Relaxed surfaces of PPd4 (Cmmm)

Miller indices refer to the conventional cell with roughly a = 3.9 Å, b = 9.6 Å, c = 3.9 Å. A slab's termination, or an adsorbate's site, needn't be the most stable one. Unless it was free, the lattice is the bulk crystal's, which may come from another functional.

A (010) slab (6 P and 24 Pd atoms), relaxed in r2SCAN:
30
Lattice="5.5382 0 0 0.1589 5.5359 0 0 0 26.8672" pbc="T T F"
Pd 3.78 0.975 7.246
Pd 1.914 4.543 7.246
Pd 1.038 1.771 7.29
Pd 4.655 3.748 7.29
P 2.847 2.759 8.449
P 5.696 5.527 8.449
Pd 1.526 1.269 9.926
Pd 4.296 1.476 9.904
Pd 1.398 4.042 9.904
Pd 4.168 4.25 9.926
Pd 2.847 2.759 12.03
Pd 5.616 2.759 12.03
Pd 2.926 5.527 12.04
Pd 5.696 5.527 12.03
P 1.421 1.377 13.422
P 4.273 4.141 13.422
Pd 2.847 2.759 14.815
Pd 5.616 2.759 14.814
Pd 2.926 5.527 14.805
Pd 5.696 5.527 14.815
Pd 1.526 1.269 16.918
Pd 4.296 1.476 16.941
Pd 1.398 4.042 16.941
Pd 4.168 4.25 16.918
P 2.847 2.759 18.395
P 5.696 5.527 18.395
Pd 3.78 0.975 19.599
Pd 1.038 1.771 19.555
Pd 4.655 3.748 19.555
Pd 1.914 4.543 19.599

A (110) slab (4 P and 16 Pd atoms), relaxed in r2SCAN:
20
Lattice="3.8595 0 0 0 5.2888 0 0 0 27.9596" pbc="T T F"
Pd 0 2.073 7.286
Pd 1.93 4.028 7.975
P 0 0.046 8.435
Pd 1.93 1.3 8.994
Pd 0 3.266 9.804
Pd 0 0.544 10.82
Pd 1.93 2.485 11.614
P 0 3.793 12.124
Pd 1.93 5.065 12.666
Pd 0 1.76 13.458
Pd 0 4.343 14.501
Pd 1.93 1.039 15.294
P 0 2.31 15.836
Pd 1.93 3.618 16.345
Pd 0 0.27 17.139
Pd 0 2.837 18.156
Pd 1.93 4.803 18.966
P 0 0.768 19.525
Pd 1.93 2.075 19.985
Pd 0 4.03 20.674

A (131) slab (6 P and 24 Pd atoms), relaxed in r2SCAN:
30
Lattice="5.5382 0 0 -1.2654 6.4238 0 0 0 25.1566" pbc="T T F"
Pd 1.449 3.721 7.213
Pd 4.209 3.742 7.202
P 2.81 1.833 7.369
Pd 2.857 6.248 7.475
Pd 0.12 6.289 7.468
Pd 1.426 1.961 9.291
Pd 4.214 1.952 9.259
P 0.002 0 9.385
Pd 0.068 4.462 9.541
Pd 2.847 4.462 9.596
Pd 1.349 0.153 11.363
Pd 4.124 0.176 11.358
P 1.435 4.634 11.503
Pd 0.029 2.687 11.691
Pd 2.801 2.669 11.688
Pd -0.029 4.794 13.465
Pd 2.738 4.812 13.468
P 4.103 2.846 13.653
Pd -0.083 0.904 13.794
Pd 2.68 0.881 13.798
Pd -0.068 3.019 15.616
Pd 2.691 3.019 15.561
P 1.263 1.057 15.771
Pd 1.325 5.529 15.897
Pd 4.112 5.52 15.866
Pd -0.12 1.191 17.689
Pd 2.681 1.232 17.682
P 2.728 5.647 17.787
Pd 4.089 3.759 17.943
Pd 1.329 3.738 17.955

A (021) slab (5 P and 20 Pd atoms), relaxed in r2SCAN:
25
Lattice="3.9719 0 0 -1.9859 6.2388 0 0 0 28.1315" pbc="T T F"
Pd 0 4.924 7.254
Pd 1.986 1.626 7.441
P 1.986 3.88 7.972
Pd 1.986 6.197 8.619
Pd 0 2.742 8.884
Pd 1.986 1.066 10.204
Pd 1.986 3.956 10.347
P 1.986 6.228 11.041
Pd 0 2.286 11.689
Pd 0 5.123 11.885
Pd 1.986 3.483 13.212
Pd 0 0.095 13.406
P 0 2.388 14.066
Pd 0 4.68 14.725
Pd 1.986 1.292 14.919
Pd 1.986 5.891 16.246
Pd 0 2.489 16.443
P 0 4.786 17.09
Pd 1.986 0.819 17.784
Pd 1.986 3.71 17.928
Pd 0 2.033 19.247
Pd 0 4.817 19.512
P 1.986 0.895 20.16
Pd 1.986 3.149 20.69
Pd 1.986 6.09 20.878
